Relaxed point defects in Mg2BN2Cl (C2/c)

Each is one defect in a periodic cell, named by the atoms that it adds and removes. Nearby atoms may have rearranged, and its site needn't be the most stable one. Unless it was free, the lattice is the bulk crystal's, which may come from another functional.

One Cl vacancy (B12Cl11Mg24N24, charge +1), relaxed in r2SCAN:
71
Lattice="-6.7283 3.244 6.1534 9.0378 6.488 -0.0697 -6.8283 6.488 -6.0489" pbc="T T T"
Mg -4.779 7.03 -5.117
Mg -0.337 10.325 -5.096
N -4.145 9.005 -4.97
N 0.368 12.32 -5.009
B -2.867 9.016 -4.564
B 1.642 12.355 -4.604
N -6.122 5.848 -4.131
Mg -0.819 7.088 -4.051
N -1.601 9.026 -4.145
Mg 3.618 10.334 -4.099
Mg -4.985 10.566 -3.976
Mg -1.451 9.111 -2.055
Mg -5.966 5.911 -2.048
N -0.706 7.163 -1.979
Mg -10.472 9.119 -2.002
N 3.759 10.435 -2.027
Mg -6.017 12.35 -1.986
N -0.719 13.649 -1.966
N -5.178 10.435 -1.918
Cl -8.388 10.422 -1.754
B -4.014 3.927 -1.538
B -8.488 7.144 -1.478
B 0.556 7.15 -1.547
Cl -3.959 7.237 -1.503
Cl 5.085 7.273 -1.545
B -3.926 10.397 -1.455
Cl 0.537 10.498 -1.54
Cl -3.974 13.72 -1.519
Cl 0.452 3.948 -1.259
N -2.762 3.957 -1.072
N -7.219 7.181 -1.057
N 1.813 7.187 -1.102
Mg -1.929 5.872 -0.992
Mg -6.418 9.113 -0.96
Mg 2.523 9.146 -1.021
N -2.661 10.41 -1.036
Mg -1.957 12.374 -0.945
Mg -2.984 4.098 0.99
Mg -7.091 7.098 1.024
Mg 1.844 7.152 0.974
Mg -2.516 10.332 1.034
N -1.836 5.786 1.106
N -6.301 9.023 1.124
N 2.685 9.052 1.07
N -1.809 12.297 1.13
Cl 3.862 5.671 1.464
B -0.573 5.766 1.538
Cl -9.524 8.956 1.499
B 3.951 9.024 1.488
Cl -5.084 12.21 1.543
Cl -5.016 5.706 1.628
Cl -0.53 8.928 1.573
B -5.041 9.064 1.568
B -0.543 12.324 1.551
N -3.809 2.508 1.961
N -8.311 5.807 2.045
N 0.692 5.769 1.966
Mg 5.874 7.022 2.024
N -3.783 9.058 2.015
Mg -3.001 7.141 2.112
Mg 1.454 10.339 2.083
Mg -8.233 5.871 4.134
Mg -3.638 9.165 4.095
N -2.944 7.192 4.196
N 1.604 10.429 4.162
B -6.157 3.902 4.624
B -1.679 7.157 4.625
N -4.879 3.926 5.019
N -0.41 7.177 5.039
Mg -4.207 5.894 5.149
Mg 0.346 9.125 5.103

One N vacancy (B12Cl12Mg24N23, charge -3), relaxed in r2SCAN:
71
Lattice="-6.7283 3.244 6.1534 9.0378 6.488 -0.0697 -6.8283 6.488 -6.0489" pbc="T T T"
N -4.166 9.064 -5.053
Mg -0.381 10.3 -5.088
Mg -4.956 7.116 -5.002
N 0.361 12.249 -5.038
B -2.9 9.017 -4.635
B 1.627 12.234 -4.614
Cl -2.998 5.845 -4.238
N -1.637 8.93 -4.21
N -6.156 5.709 -4.117
Mg 3.657 10.306 -4.057
Mg -0.769 13.595 -4.004
N -0.603 7.097 -2.07
Mg -1.635 8.954 -2.082
Mg -10.413 9.113 -1.951
N 3.801 10.383 -2.018
Mg -5.937 12.366 -1.997
N -0.643 13.663 -1.993
Mg -1.471 2.646 -1.887
Mg -6.182 5.919 -1.908
Cl 0.39 10.347 -1.938
N -5.258 10.419 -1.906
Cl -8.608 10.761 -1.668
B 0.633 7.187 -1.592
Cl 5.151 7.248 -1.594
B -3.989 3.928 -1.485
B -3.98 10.461 -1.52
Cl -3.933 13.72 -1.544
Cl 0.568 4.039 -1.437
Mg -6.553 8.867 -1.16
N 1.873 7.291 -1.1
B -8.602 7.42 -1.102
Cl -3.529 7.472 -1.052
N -2.698 10.494 -1.136
N -2.748 3.989 -0.986
Mg -1.808 5.837 -0.969
Mg -1.766 12.348 -0.964
Mg 2.428 9.359 -0.905
Mg -7.294 6.88 0.722
Mg -2.634 10.356 0.938
Mg 2.038 7.073 0.963
N -6.372 8.862 1.003
Mg -2.706 3.988 1.106
N -1.725 5.831 1.123
N 2.679 9.038 1.147
N -1.819 12.261 1.124
Cl -0.662 2.499 1.316
Cl 4.034 5.72 1.439
Cl -0.569 9.027 1.436
Cl -5.077 12.151 1.379
B -0.469 5.827 1.544
B -5.13 8.969 1.476
B 3.954 9.027 1.55
B -0.574 12.347 1.623
N -3.813 2.515 2.009
N 0.799 5.784 1.961
Mg -2.989 7.176 2.038
N -3.879 9.076 1.962
Mg -7.563 10.214 2.019
Mg 1.505 10.476 2.046
Mg 1.383 3.756 2.076
Cl -4.785 5.571 2.076
N -8.392 5.871 2.234
Mg -3.647 9.235 4.022
N -2.893 7.321 4.159
N 1.63 10.417 4.155
B -1.634 7.231 4.58
B -6.147 3.864 4.662
Mg -4.105 5.84 5.009
N -0.368 7.181 5.007
N -4.89 3.871 5.104
Mg 0.386 9.113 5.107

One N vacancy (B12Cl12Mg24N23, charge +1), loosely relaxed in r2SCAN:
71
Lattice="-6.7283 3.244 6.1534 9.0378 6.488 -0.0697 -6.8283 6.488 -6.0489" pbc="T T T"
Mg -0.36 10.33 -5.161
Mg -4.878 7.104 -5.042
N -4.134 9.062 -4.98
N 0.372 12.279 -5.035
B -2.865 9.087 -4.563
B 1.637 12.295 -4.614
N -6.143 5.782 -4.095
Mg -0.858 7.116 -4.058
N -1.594 9.057 -4.149
Mg 3.629 10.301 -4.09
Mg -1.388 9.175 -2.088
Mg -6.102 5.76 -2.036
N -0.753 7.191 -1.959
N 3.791 10.381 -2.011
Mg -5.913 12.445 -2.048
Mg -10.442 9.165 -1.931
N -5.187 10.491 -1.934
N -0.495 13.684 -1.873
Cl 0.526 3.993 -1.683
Cl 5.037 7.262 -1.567
B -3.985 3.896 -1.502
B 0.515 7.148 -1.525
Cl -4.268 7.277 -1.493
B -3.916 10.436 -1.523
Cl 0.636 10.547 -1.502
Cl -3.85 13.751 -1.469
B -8.294 7.185 -1.416
Cl -8.447 10.511 -1.422
N -2.725 3.94 -1.06
N 1.787 7.162 -1.113
N -2.65 10.424 -1.098
Mg -2.041 5.917 -0.984
Mg 2.599 9.078 -0.991
Mg -6.436 9.229 -0.97
Mg -1.888 12.364 -0.961
Mg -2.553 3.84 1.016
Mg 1.981 7.066 0.963
Mg -2.549 10.304 0.985
N -1.838 5.803 1.092
N -6.363 9.014 1.072
N 2.736 9.009 1.089
N -1.834 12.265 1.103
Mg -7.116 7.142 1.342
Cl -0.533 2.489 1.523
Cl -5.138 5.719 1.453
B -0.568 5.838 1.512
B -5.088 9.04 1.506
Cl -0.551 8.971 1.518
B 3.992 9.035 1.541
Cl -5.109 12.189 1.547
Cl 3.999 5.743 1.568
B -0.581 12.276 1.553
Cl -9.585 8.968 1.68
N 0.702 5.811 1.932
Mg 1.463 3.876 2.046
Mg 6.025 7.104 2.024
N -3.836 9.022 1.951
N -3.779 2.541 2.052
N -8.357 5.753 2.06
Mg -3.102 7.063 2.08
Mg 1.465 10.297 2.066
Mg -3.689 9.129 4.039
Mg -8.225 5.843 4.144
N -2.936 7.18 4.15
N 1.603 10.405 4.148
B -6.168 3.9 4.645
B -1.66 7.162 4.552
N -0.389 7.197 4.967
N -4.901 3.941 5.072
Mg 0.307 9.153 5.098
Mg -4.195 5.907 5.151

One N vacancy (B12Cl12Mg24N23, charge -2, atomic moments summing to 0.3 μB), loosely relaxed in r2SCAN:
71
Lattice="-6.7283 3.244 6.1534 9.0378 6.488 -0.0697 -6.8283 6.488 -6.0489" pbc="T T T"
Mg -0.369 10.312 -5.097
Mg -4.908 7.107 -5.038
N -4.141 9.057 -5.024
N 0.376 12.259 -5.022
B -2.876 9.035 -4.595
B 1.644 12.268 -4.6
Cl -2.978 5.829 -4.23
N -1.614 8.972 -4.165
N -6.134 5.76 -4.11
Mg 3.681 10.341 -4.053
Mg -0.786 13.588 -3.997
N -0.605 7.109 -2.045
Mg -1.594 8.983 -2.044
Mg -10.422 9.136 -1.969
N 3.815 10.428 -2.001
Mg -5.969 12.357 -2.007
N -0.674 13.665 -1.975
Mg -6.082 5.971 -1.945
N -5.272 10.405 -1.923
Cl 0.446 10.377 -1.681
B 0.64 7.16 -1.585
Cl 5.124 7.249 -1.596
Cl -8.554 10.708 -1.587
B -3.963 3.93 -1.493
B -4 10.43 -1.516
Cl -3.968 13.723 -1.533
Cl 0.563 4.013 -1.43
N 1.888 7.23 -1.11
Cl -3.578 7.429 -1.136
Mg -6.595 8.937 -1.125
N -2.722 10.48 -1.12
N -2.705 3.955 -1.035
Mg -1.82 5.841 -0.978
B -8.7 7.415 -1.032
Mg 2.504 9.242 -0.98
Mg -1.875 12.372 -0.971
Mg -7.275 6.973 0.731
Mg 2.033 7.073 0.957
N -6.386 8.919 1.009
Mg -2.627 10.351 0.955
Mg -2.643 3.927 1.054
N -1.752 5.806 1.116
N 2.692 9.052 1.092
N -1.826 12.271 1.118
Cl -0.613 2.496 1.434
Cl 4.023 5.726 1.459
B -0.491 5.824 1.535
B -5.135 8.991 1.47
Cl -0.58 8.998 1.491
B 3.961 9.055 1.515
Cl -5.071 12.193 1.482
B -0.554 12.324 1.543
Cl -4.918 5.617 1.908
N 0.778 5.798 1.95
N -3.879 9.055 1.946
N -3.81 2.527 1.997
Mg -3.044 7.128 2.022
Mg -7.564 10.253 2.049
Mg 1.417 3.8 2.053
N -8.348 5.799 2.106
Mg 1.463 10.373 2.069
Mg -3.64 9.188 4.005
N -2.904 7.263 4.136
Mg -8.171 5.895 4.155
N 1.621 10.416 4.154
B -6.151 3.881 4.649
B -1.645 7.203 4.57
N -0.383 7.186 5.01
N -4.889 3.896 5.079
Mg -4.12 5.86 5.06
Mg 0.367 9.123 5.118

One Mg vacancy (B12Cl12Mg23N24, charge -2), relaxed in r2SCAN:
71
Lattice="-6.7283 3.244 6.1534 9.0378 6.488 -0.0697 -6.8283 6.488 -6.0489" pbc="T T T"
N -4.027 9.406 -5.066
Mg -0.327 10.317 -5.112
N 0.356 12.268 -5.026
B -2.826 9.204 -4.591
B 1.622 12.257 -4.535
N -1.565 9.043 -4.116
N -6.216 5.686 -3.959
Mg -0.88 7.098 -4.026
Mg 3.69 10.385 -4.05
Mg -1.455 9.138 -2.065
Mg -5.951 5.904 -1.998
Mg -10.456 9.167 -2.021
Mg -6.001 12.362 -2.015
N -0.698 7.201 -1.929
N -5.235 10.426 -1.921
N 3.818 10.393 -1.94
N -0.714 13.683 -1.947
Cl 0.507 4.04 -1.631
Cl 5.034 7.203 -1.589
B -3.953 3.875 -1.467
B 0.563 7.153 -1.507
B -3.967 10.408 -1.51
Cl 0.553 10.466 -1.475
Cl -4.015 13.729 -1.453
B -8.487 7.169 -1.442
Cl -3.94 7.268 -1.428
Cl -8.442 10.47 -1.394
N -2.68 3.898 -1.067
N 1.832 7.151 -1.086
N -2.703 10.441 -1.081
Mg -1.952 5.856 -1.032
N -7.232 7.191 -0.996
Mg 2.562 9.111 -0.993
Mg -1.994 12.408 -0.976
Mg -6.454 9.117 -0.931
Mg -2.516 3.824 0.989
Mg 1.986 7.06 0.992
Mg -2.572 10.337 1.001
N -1.831 5.792 1.075
Mg -7.228 7.2 1.108
N 2.709 9.019 1.087
N -6.316 9.087 1.131
N -1.838 12.282 1.099
Cl -0.577 2.495 1.548
Cl -5.149 5.771 1.454
B -0.572 5.826 1.519
Cl -0.568 8.958 1.5
B 3.985 9.055 1.486
B -0.571 12.272 1.521
Cl 3.993 5.839 1.608
B -5.058 9.08 1.556
Cl -5.051 12.174 1.584
Cl -9.387 8.774 1.833
N -3.775 2.542 1.937
Mg 1.414 3.817 2.043
N -8.345 5.727 2.007
N 0.688 5.802 1.96
Mg 6.021 7.102 2.011
N -3.794 9.026 1.985
Mg -3.131 7.04 2.058
Mg 1.443 10.297 2.058
Mg -8.182 5.855 4.083
N -2.941 7.129 4.118
Mg -3.681 9.071 4.067
N 1.532 10.397 4.125
B -6.182 3.938 4.483
B -1.685 7.121 4.566
N -4.892 4.034 4.668
N -0.421 7.16 5.006
Mg 0.347 9.114 5.136
Mg -4.19 5.826 5.201

One Mg vacancy (B12Cl12Mg23N24, charge -1, atomic moments summing to 0.7 μB), loosely relaxed in r2SCAN:
71
Lattice="-6.7283 3.244 6.1534 9.0378 6.488 -0.0697 -6.8283 6.488 -6.0489" pbc="T T T"
N -4.036 9.388 -5.079
Mg -0.31 10.289 -5.129
N 0.364 12.286 -5.055
B -2.825 9.18 -4.6
B 1.621 12.276 -4.579
N -1.573 9.029 -4.127
Mg 3.738 10.373 -4.065
N -6.214 5.682 -3.982
Mg -0.904 7.064 -4.026
Mg -1.456 9.124 -2.054
Mg -5.915 5.926 -1.989
Mg -10.445 9.133 -1.963
N 3.807 10.416 -1.959
Mg -5.975 12.368 -2.028
N -0.696 13.663 -1.959
N -0.702 7.194 -1.94
N -5.242 10.415 -1.925
Cl 0.503 4.025 -1.595
Cl 5.047 7.235 -1.586
B -3.968 3.894 -1.467
B 0.562 7.156 -1.522
B -3.973 10.395 -1.515
Cl 0.542 10.479 -1.49
Cl -3.988 13.743 -1.475
B -8.472 7.152 -1.446
Cl -3.937 7.276 -1.426
Cl -8.46 10.482 -1.382
N 1.831 7.164 -1.101
N -2.707 10.429 -1.091
N -2.702 3.909 -1.048
Mg -1.951 5.865 -1.014
N -7.217 7.179 -1
Mg 2.544 9.126 -1.002
Mg -1.971 12.388 -0.99
Mg -6.463 9.118 -0.927
Mg -2.542 3.849 1.019
Mg 1.984 7.051 0.975
Mg -2.567 10.325 0.991
N -1.828 5.8 1.086
Mg -7.203 7.177 1.104
N 2.704 9.023 1.084
N -6.326 9.078 1.137
N -1.817 12.259 1.085
Cl -5.126 5.75 1.51
B -0.565 5.824 1.519
Cl -0.563 8.949 1.536
B 3.971 9.066 1.51
B -0.558 12.26 1.526
Cl -0.595 2.462 1.55
Cl 4.008 5.811 1.551
B -5.065 9.083 1.558
Cl -5.042 12.196 1.573
Cl -9.439 8.781 1.804
N -3.798 2.564 1.992
Mg 1.396 3.813 2.043
N -8.336 5.726 2.03
N 0.699 5.797 1.951
Mg -3.112 7.07 2.046
Mg 6.003 7.114 2.006
N -3.799 9.037 1.977
Mg 1.434 10.297 2.055
Mg -3.67 9.105 4.049
Mg -8.197 5.879 4.1
N -2.939 7.153 4.112
N 1.547 10.401 4.158
B -6.195 3.933 4.557
B -1.683 7.122 4.558
N -4.89 4.027 4.754
N -0.418 7.146 4.997
Mg 0.296 9.097 5.093
Mg -4.196 5.881 5.164

One B vacancy (B11Cl12Mg24N24, charge -3), loosely relaxed in r2SCAN:
71
Lattice="-6.7283 3.244 6.1534 9.0378 6.488 -0.0697 -6.8283 6.488 -6.0489" pbc="T T T"
Mg -0.476 10.442 -5.095
N 0.496 12.31 -5.099
Mg -4.849 7.097 -5.049
N -4.147 9.031 -4.956
B 1.738 12.308 -4.636
B -2.886 9.046 -4.536
N -6.061 5.782 -4.079
N -1.616 9.007 -4.122
Mg 3.61 10.299 -4.078
Mg -0.881 7.069 -4.012
Mg -5.907 5.906 -2.009
N -0.72 7.164 -1.955
Mg -10.516 9.116 -1.98
Mg -1.506 9.084 -2.042
N 3.811 10.429 -2.007
N -0.697 13.65 -1.958
Cl -3.957 7.281 -1.762
N -5.287 10.38 -1.8
Cl 0.532 3.987 -1.566
B 0.555 7.176 -1.56
Cl 5.121 7.231 -1.624
B -3.945 3.886 -1.523
B -8.475 7.135 -1.454
Cl 0.515 10.511 -1.535
B -4.015 10.372 -1.441
Cl -8.53 10.454 -1.387
N 1.835 7.251 -1.194
Cl -3.898 13.829 -1.24
N -2.687 3.872 -1.117
N -2.717 10.407 -1.079
N -7.213 7.157 -1.021
Mg 2.553 9.168 -1.041
Mg -1.999 12.361 -1.005
Mg -6.531 9.128 -0.897
Mg -1.91 5.905 -0.768
Mg 1.899 7.109 0.927
N 2.745 9.047 1
Mg -2.533 10.262 0.986
Mg -2.535 3.943 1.066
N -2.144 5.808 1.116
Mg -7.157 7.094 1.069
N -1.89 12.249 1.092
N -6.363 9.014 1.18
Cl 4.343 5.645 1.453
Cl -9.575 8.918 1.5
Cl -0.492 9.047 1.5
B 3.997 9.047 1.458
B -0.635 12.284 1.537
Cl -0.566 2.381 1.59
Cl -5.369 5.641 1.59
B -5.091 9.054 1.595
Cl -5.161 12.252 1.656
N -3.794 2.539 2
N -8.412 5.806 2.024
N 1.128 5.801 1.994
Mg 6.123 7.15 1.975
N -3.828 9.056 2.015
Mg 1.555 10.41 1.978
Mg 1.428 3.927 2.056
Mg -3.039 7.066 2.148
Mg 0.804 5.914 3.862
Mg -8.186 5.871 4.081
Mg -3.652 9.167 4.084
N 1.631 10.422 4.074
N -2.958 7.239 4.259
B -6.156 3.93 4.607
B -1.673 7.174 4.615
N -0.401 7.172 5.018
Mg 0.417 9.076 5.035
N -4.904 3.964 5.063
Mg -4.207 5.939 5.187

One B vacancy (B11Cl12Mg24N24, charge -2, atomic moments summing to 0.7 μB), relaxed in r2SCAN:
71
Lattice="-6.7283 3.244 6.1534 9.0378 6.488 -0.0697 -6.8283 6.488 -6.0489" pbc="T T T"
Mg -4.877 7.098 -5.058
Mg -0.403 10.359 -5.097
N -4.164 9.044 -4.969
N 0.43 12.275 -5.032
B 1.687 12.289 -4.593
B -2.9 9.065 -4.548
N -6.092 5.774 -4.082
N -1.629 9.022 -4.133
Mg 3.648 10.309 -4.055
Mg -0.878 7.074 -4.031
Mg -5.906 5.909 -2.005
N -0.702 7.178 -1.97
Mg -10.497 9.131 -1.979
Mg -1.508 9.097 -2.05
N 3.835 10.434 -1.985
N -5.275 10.416 -1.904
N -0.705 13.664 -1.949
Cl 0.531 3.993 -1.579
B 0.573 7.19 -1.575
Cl 5.119 7.238 -1.588
Cl -3.938 7.264 -1.593
B -3.93 3.914 -1.484
B -8.477 7.145 -1.454
B -4.01 10.405 -1.499
Cl 0.526 10.493 -1.538
Cl -8.499 10.465 -1.401
Cl -3.974 13.772 -1.392
N 1.845 7.243 -1.18
N -2.672 3.912 -1.062
N -2.729 10.43 -1.089
N -7.21 7.165 -1.031
Mg 2.572 9.165 -1.014
Mg -2.011 12.389 -1
Mg -6.478 9.126 -0.928
Mg -1.787 5.868 -0.766
Mg 1.854 7.097 0.929
N 2.721 9.043 1.045
Mg -2.545 10.3 0.978
Mg -2.475 3.9 1.088
Mg -7.082 7.082 1.055
N -1.848 12.272 1.09
N -1.918 5.775 1.181
N -6.333 9.031 1.156
Cl 4.113 5.73 1.497
Cl -9.593 8.954 1.549
Cl -0.524 9.021 1.503
B 3.984 9.059 1.482
B -0.584 12.3 1.52
Cl -0.563 2.347 1.551
Cl -5.178 5.717 1.555
B -5.062 9.051 1.576
Cl -5.108 12.226 1.629
N 0.843 5.785 1.894
N -3.795 2.556 1.999
Mg 1.349 3.898 1.997
N -8.359 5.802 2.017
Mg 6.027 7.114 1.999
N -3.795 9.037 1.995
Mg 1.495 10.361 2.019
Mg -2.959 7.069 2.135
Mg 0.696 5.884 3.842
Mg -8.199 5.878 4.094
Mg -3.647 9.164 4.066
N 1.609 10.422 4.106
N -2.959 7.227 4.24
B -6.169 3.919 4.615
B -1.686 7.178 4.633
N -0.413 7.176 5.032
N -4.91 3.95 5.057
Mg 0.397 9.086 5.087
Mg -4.209 5.922 5.165

One interstitial Cl atom (B12Cl13Mg24N24, charge +1), loosely relaxed in r2SCAN:
73
Lattice="-6.7283 3.244 6.1534 9.0378 6.488 -0.0697 -6.8283 6.488 -6.0489" pbc="T T T"
Mg -0.34 10.342 -5.166
Mg -4.811 7.046 -5.113
N -4.125 9.037 -4.983
N 0.385 12.31 -5.028
B 1.67 12.259 -4.661
B -2.852 9.076 -4.572
N -6.091 5.707 -4.202
N -1.585 9.082 -4.151
Mg 3.624 10.254 -4.101
Mg -0.857 7.135 -4.022
Cl -7.157 8.197 -2.933
Mg -5.938 5.819 -2.109
Mg -1.4 9.211 -2.085
N -0.735 7.244 -1.952
N 3.807 10.392 -2.047
Cl 0.593 4.064 -1.908
N -5.212 10.569 -1.926
N -0.862 13.641 -1.894
B -3.961 3.923 -1.573
Cl -4.061 7.287 -1.568
Cl 5.042 7.285 -1.558
B 0.533 7.196 -1.533
B -3.955 10.456 -1.495
Cl 0.623 10.568 -1.55
Cl -4.012 13.834 -1.516
B -8.654 7.109 -1.437
Cl -8.568 10.578 -1.31
N -2.697 3.998 -1.155
N -7.298 7.234 -1.196
N 1.803 7.205 -1.121
N -2.691 10.417 -1.072
Mg -2.021 5.97 -1.011
Mg 2.594 9.123 -1.027
Mg -6.473 9.393 -0.87
Mg -2.132 12.397 -0.928
Cl -0.416 2.75 0.897
Mg -2.628 3.908 0.914
Mg 1.92 7.149 0.952
Mg -2.484 10.283 0.997
N -1.849 5.83 1.073
N -6.317 9.095 1.128
N 2.759 9.054 1.052
N -1.824 12.255 1.101
Mg -6.998 7.17 1.175
Cl -5.059 5.707 1.362
Cl 3.894 5.71 1.511
B -0.58 5.857 1.492
Cl -0.485 8.975 1.503
B -5.042 9.106 1.544
B 4.023 9.057 1.475
Cl -5.103 12.191 1.505
B -0.544 12.313 1.465
Cl -9.538 8.955 1.623
N -8.3 5.82 1.916
N 0.687 5.844 1.915
N -3.741 2.537 1.972
Mg 1.61 3.987 2.033
Mg 5.898 7.029 2.012
N -3.783 9.05 1.968
Mg 1.497 10.361 1.999
Mg -3.096 7.086 2.09
Mg -8.183 5.94 4.024
Mg 0.85 6.002 3.978
Mg -3.698 2.689 4.051
Mg -3.678 9.155 4.054
N 1.578 10.477 4.076
N -2.95 7.203 4.157
B -6.2 3.956 4.588
B -1.68 7.197 4.569
N -4.935 3.974 5.02
N -0.41 7.243 4.977
Mg -4.202 5.922 5.141
Mg 0.325 9.195 5.077

One interstitial Cl atom (B12Cl13Mg24N24, charge -1), loosely relaxed in r2SCAN:
73
Lattice="-6.7283 3.244 6.1534 9.0378 6.488 -0.0697 -6.8283 6.488 -6.0489" pbc="T T T"
Mg -4.843 7.024 -5.109
Mg -0.296 10.314 -5.047
N 0.442 12.255 -5.013
N -4.107 8.986 -4.947
B -2.847 9.044 -4.513
B 1.673 12.37 -4.496
N -1.588 9.046 -4.072
Mg 3.744 10.395 -4.1
Mg -0.818 7.113 -3.972
N -6.13 5.943 -3.936
Mg -10.558 9.04 -1.962
Mg -1.482 9.145 -1.995
N 3.826 10.463 -2.014
N -0.627 13.614 -2.011
Mg -5.917 5.936 -1.933
N -0.72 7.198 -1.898
N -5.216 10.475 -1.918
Cl 5.159 7.187 -1.599
B -3.955 3.919 -1.51
Cl 0.596 4.068 -1.529
B -8.418 7.166 -1.476
B 0.556 7.169 -1.502
Cl -8.471 10.445 -1.471
B -3.958 10.485 -1.462
Cl 0.493 10.543 -1.482
Cl -3.936 7.334 -1.424
N -2.693 3.94 -1.076
N 1.829 7.203 -1.109
Mg 2.535 9.168 -1.113
Mg -1.995 5.901 -0.962
N -7.181 7.221 -0.971
N -2.701 10.485 -1.008
Mg -6.453 9.172 -0.895
Mg -1.704 12.317 -0.797
Cl -3.154 14.121 -0.285
N 2.758 9.168 0.897
Mg -2.593 3.818 1.008
Mg 1.923 7.142 1.001
N -1.902 5.776 1.1
Mg -7.033 7.108 1.09
Mg -2.516 10.279 1.08
N -6.307 9.076 1.183
N -1.711 12.124 1.316
B -0.609 5.714 1.43
Cl 3.988 5.691 1.351
B 3.987 9.099 1.392
Cl -0.583 2.472 1.483
Cl -0.498 8.899 1.478
Cl -5.04 5.752 1.574
B -5.043 9.077 1.615
Cl -9.543 8.96 1.706
B -0.441 12.207 1.676
N 0.664 5.625 1.775
Cl -5.062 12.195 1.784
N -3.821 2.511 1.987
Mg 1.447 3.767 2.042
Mg 5.968 7.049 1.972
N -3.783 9.022 2.044
N -8.19 5.777 2.085
Mg -3.068 7.072 2.139
Mg 1.545 10.29 2.121
Cl 2.114 7.66 3.352
Mg 0.695 5.843 3.875
Mg -3.614 9.149 4.129
Mg -8.118 5.927 4.151
N -2.901 7.19 4.206
N 1.632 10.512 4.221
B -6.125 4.018 4.651
B -1.649 7.128 4.666
N -4.84 4.03 5.007
N -0.39 7.092 5.096
Mg 0.485 9.031 5.086
Mg -4.15 5.935 5.188

One interstitial N atom (B12Cl12Mg24N25, charge +1), loosely relaxed in r2SCAN:
73
Lattice="-6.7283 3.244 6.1534 9.0378 6.488 -0.0697 -6.8283 6.488 -6.0489" pbc="T T T"
Mg -4.919 7.085 -5.077
Mg -0.295 10.314 -5.137
N 0.365 12.288 -5.051
N -4.141 9.017 -4.954
B -2.866 9.07 -4.566
B 1.625 12.313 -4.604
N -1.589 9.062 -4.179
N -6.152 5.798 -4.1
Mg 3.692 10.37 -4.089
Mg -1 7.069 -4.038
Mg -1.4 9.173 -2.128
N -0.707 13.705 -2.063
Mg -5.965 5.903 -2.034
N -0.739 7.195 -1.973
N 3.822 10.441 -2.008
Mg -5.933 12.36 -2.02
N -5.201 10.422 -1.927
Cl 5.068 7.245 -1.713
Cl -3.957 13.775 -1.722
B -3.946 3.92 -1.527
Mg 3.138 5.784 -1.453
B -8.488 7.176 -1.544
B 0.517 7.182 -1.517
B -3.924 10.423 -1.544
Cl -8.508 10.524 -1.527
Cl 0.557 10.517 -1.493
Cl 0.594 4.03 -1.35
Cl -3.991 7.282 -1.352
N -2.635 10.499 -1.19
N -2.674 3.947 -1.119
N -7.234 7.194 -1.088
Mg -1.989 12.491 -1.088
Mg -1.988 5.915 -0.974
N 1.763 7.234 -1.036
Mg -6.515 9.16 -0.998
Mg 2.556 9.164 -1.033
Mg -2.188 10.448 0.794
Mg -2.475 3.753 0.924
Mg -7.133 7.145 0.976
Mg 1.844 7.226 1.05
N -1.752 12.417 0.985
N -1.798 5.713 1.1
N -6.504 9.09 1.067
N 2.684 9.126 1.053
Cl 3.892 5.767 1.159
B 3.959 9.126 1.445
B -0.533 5.766 1.529
Cl -5.019 12.253 1.53
B -0.508 12.418 1.469
Cl -0.535 2.426 1.576
Cl -0.552 8.903 1.563
B -5.282 9.202 1.6
N -3.862 9.55 1.569
Cl -5.119 5.853 1.692
Cl -9.696 8.972 1.663
N -3.807 2.581 1.912
Mg 5.952 7.115 1.927
Mg 1.448 3.831 2.043
N -8.302 5.846 2.009
N 0.722 5.785 1.964
Mg 1.453 10.391 2.047
Mg -2.999 6.736 2.295
N -4.298 9.077 2.695
Mg -3.661 2.672 3.995
Mg -8.119 5.943 4.078
N 1.594 10.46 4.113
N -2.893 7.112 4.263
B -6.18 3.914 4.609
B -1.602 7.102 4.627
N -4.915 3.91 5.038
N -0.332 7.173 4.996
Mg 0.343 9.156 5.075
Mg -4.184 5.831 5.197

One interstitial N atom (B12Cl12Mg24N25, charge -1), loosely relaxed in r2SCAN:
73
Lattice="-6.7283 3.244 6.1534 9.0378 6.488 -0.0697 -6.8283 6.488 -6.0489" pbc="T T T"
Mg -4.897 7.014 -5.144
Mg -0.328 10.356 -5.115
N 3.024 11.766 -5.082
N -4.138 9.016 -5.018
N 0.388 12.269 -5.009
B 1.752 12.332 -4.695
B -2.876 9.062 -4.587
N -1.61 9.059 -4.154
Mg -0.814 7.132 -4.043
Mg -0.797 13.548 -4.026
N -6.289 6.427 -3.758
Mg -1.452 9.146 -2.087
Mg -6.005 12.316 -2.064
N -0.708 7.202 -1.954
Mg -10.483 9.129 -2.008
N 3.761 10.421 -2.026
Mg -5.989 5.913 -1.865
N -5.253 10.362 -1.944
N -0.731 13.665 -1.926
Cl -3.99 13.65 -1.743
Cl 0.527 4.012 -1.649
Cl 5.124 7.242 -1.644
B -4.004 3.916 -1.544
B 0.561 7.155 -1.54
Cl -8.45 10.449 -1.481
B -3.982 10.366 -1.531
Cl 0.543 10.478 -1.501
B -8.518 7.147 -1.381
Cl -3.967 7.264 -1.31
N -2.742 3.946 -1.115
N 1.83 7.158 -1.126
N -2.716 10.416 -1.11
Mg -1.959 5.887 -1.006
Mg 2.537 9.116 -1.007
Mg -2.023 12.4 -0.965
N -7.278 7.174 -0.894
Mg -6.477 9.085 -0.902
Mg -2.63 3.863 0.969
Mg 1.966 7.045 0.969
Mg -2.519 10.241 0.954
N -1.842 5.791 1.078
N 2.694 9.015 1.059
N -1.809 12.17 1.096
Mg -7.136 7.12 1.156
N -6.32 9.034 1.174
Cl -0.637 2.587 1.322
Cl 3.985 5.719 1.366
Cl -5.097 5.693 1.548
B -0.572 5.775 1.492
Cl -0.523 8.911 1.499
B 3.961 9.026 1.486
B -0.555 12.227 1.543
B -5.05 9.054 1.576
Cl -5.149 12.085 1.598
Cl -9.538 8.988 1.717
N 0.697 5.729 1.906
N -3.811 2.524 1.971
Mg 1.39 3.749 2.026
N -3.778 9.017 1.978
N -8.339 5.748 2.066
Mg -3.087 7.06 2.068
Mg 1.456 10.294 2.068
Mg -3.104 13.411 2.056
Mg -8.212 5.831 4.148
N -2.917 7.172 4.144
Mg -3.615 9.138 4.053
N 1.614 10.386 4.132
B -6.141 3.913 4.581
B -1.648 7.134 4.565
N -4.862 3.997 4.942
N -0.382 7.142 4.981
Mg -4.194 5.923 5.123
Mg 0.413 9.084 5.154
